Relaxed structures from a DFT study of gaseous GaEt; name: ethylgallium

They can include metastable forms and fragments. An ion may have rearranged or come apart. Learned potentials proposed many of the starting structures.

The neutral form of GaEt (2 C, 1 Ga and 5 H atoms, singlet), relaxed in ωB97X-D3(BJ):
8
pbc="F F F"
Ga 0.333 -1.167 1.951
C -0.606 0.41 -0.33
C 0.662 -0.325 0.132
H -1.461 -0.272 -0.407
H -0.894 1.198 0.374
H -0.489 0.885 -1.309
H 1.51 0.37 0.185
H 0.944 -1.098 -0.596

The cation of GaEt (2 C, 1 Ga and 5 H atoms, charge +1, doublet), relaxed in ωB97X-D3(BJ):
8
pbc="F F F"
Ga 0.382 -1.21 1.955
C -0.634 0.415 -0.318
C 0.665 -0.263 0.017
H -1.466 -0.285 -0.419
H -0.899 1.203 0.39
H -0.506 0.898 -1.297
H 1.518 0.38 0.249
H 0.94 -1.137 -0.576
